Relaxed structures: Pm-3m SmRh(111) on Fm-3m Cu(111)

1 cell of SmRh(111) on 4 of Cu(111), with [01-1] along [10-1]; the film is strained by +2.9% and +2.9% in the plane and −2.6% along its normal. The learned potential PET-MAD placed the film on the substrate, for up to three pairs of terminations. DFT then relaxed up to 6 Å on each side of the interface, with the rest of the substrate held and the rest of the film rigid, and the same atoms of each slab alone.

The interface (24 Cu, 6 Rh and 6 Sm atoms), relaxed in r2SCAN+rVV10:
36
Lattice="5.0479 0 0 -2.5239 4.3716 0 0 0 35.84" pbc="T T F"
Cu 1.262 0.724 6.872
Cu 3.787 0.724 6.872
Cu 0.001 2.909 6.872
Cu 2.525 2.909 6.872
Cu 0 1.452 8.899
Cu 2.524 1.452 8.899
Cu -1.262 3.638 8.899
Cu 1.262 3.638 8.899
Cu 0.005 0.002 10.932
Cu 2.529 0.002 10.932
Cu -1.257 2.188 10.932
Cu 1.267 2.188 10.932
Cu 1.278 0.725 12.989
Cu 3.801 0.73 12.971
Cu 0.012 2.909 12.971
Cu 2.544 2.909 12.975
Cu 0.016 1.455 15.03
Cu 2.573 1.456 15.045
Cu -1.231 3.611 15.045
Cu 1.289 3.635 15
Cu 1.279 2.197 17.012
Cu -2.519 4.364 17.012
Cu 0.025 4.365 17.017
Cu -1.25 2.188 17.882
Rh 1.271 0.731 19.056
Sm 1.274 3.646 19.599
Rh -1.245 2.186 20.62
Sm 1.276 0.732 21.668
Rh 1.275 3.647 22.573
Sm -1.25 2.191 23.517
Rh 1.266 0.739 24.578
Sm 1.267 3.653 25.473
Rh -1.258 2.193 26.505
Sm 1.266 0.738 27.345
Rh 1.265 3.646 28.222
Sm -1.262 2.195 29.175

The strained slab of Pm-3m SmRh(111) alone (6 Rh and 6 Sm atoms), relaxed in r2SCAN+rVV10:
12
Lattice="5.0479 0 0 -2.5239 4.3716 0 0 0 23.04" pbc="T T F"
Rh 1.162 0.587 6.493
Sm 1.254 3.578 6.878
Rh 3.792 2.12 7.91
Sm 1.272 0.686 8.985
Rh 1.282 3.604 9.841
Sm -1.249 2.172 10.784
Rh 1.271 0.741 11.871
Sm 1.272 3.655 12.766
Rh -1.253 2.195 13.799
Sm 1.27 0.74 14.639
Rh 1.27 3.647 15.515
Sm -1.257 2.197 16.469

The interface (24 Cu, 6 Rh and 6 Sm atoms), relaxed in r2SCAN+rVV10:
36
Lattice="5.0479 0 0 -2.5239 4.3716 0 0 0 35.84" pbc="T T F"
Cu 1.262 0.724 6.916
Cu 3.787 0.724 6.916
Cu 0.001 2.909 6.916
Cu 2.525 2.909 6.916
Cu 0 1.452 8.944
Cu 2.524 1.452 8.944
Cu -1.262 3.638 8.944
Cu 1.262 3.638 8.944
Cu 0.005 0.002 10.976
Cu 2.529 0.002 10.976
Cu -1.257 2.188 10.976
Cu 1.267 2.188 10.976
Cu 1.283 0.734 13.037
Cu 3.784 0.736 13.044
Cu 0.013 2.913 12.979
Cu 2.534 2.902 13.038
Cu 0.03 1.503 15.026
Cu -1.185 3.606 15.023
Cu 1.245 3.605 15.029
Cu 2.557 1.445 15.278
Cu -2.489 4.364 16.759
Cu -1.212 2.184 17.373
Cu 1.293 2.18 17.384
Cu 0.037 4.347 17.376
Sm -2.482 4.361 19.244
Rh 0.046 2.901 19.818
Sm 2.564 1.448 20.861
Rh -2.481 4.362 21.96
Sm 0.037 2.907 22.829
Rh 2.558 1.452 23.689
Sm 0.016 0.005 24.834
Rh 0.014 2.915 25.76
Sm 2.54 1.459 26.632
Rh 0.013 0.007 27.656
Sm 0.016 2.914 28.615
Rh 2.54 1.454 29.128

The strained slab of Pm-3m SmRh(111) alone (6 Rh and 6 Sm atoms), relaxed in r2SCAN+rVV10:
12
Lattice="5.0479 0 0 -2.5239 4.3716 0 0 0 23.04" pbc="T T F"
Sm -2.47 4.359 6.415
Rh 0.054 2.902 7.381
Sm 2.575 1.446 8.265
Rh -2.465 4.356 9.141
Sm 0.051 2.903 10.188
Rh 2.568 1.45 11.083
Sm -2.484 4.367 12.174
Rh 0.038 2.905 13.099
Sm 2.564 1.45 13.971
Rh -2.486 4.368 14.995
Sm 0.041 2.904 15.955
Rh 2.564 1.444 16.467
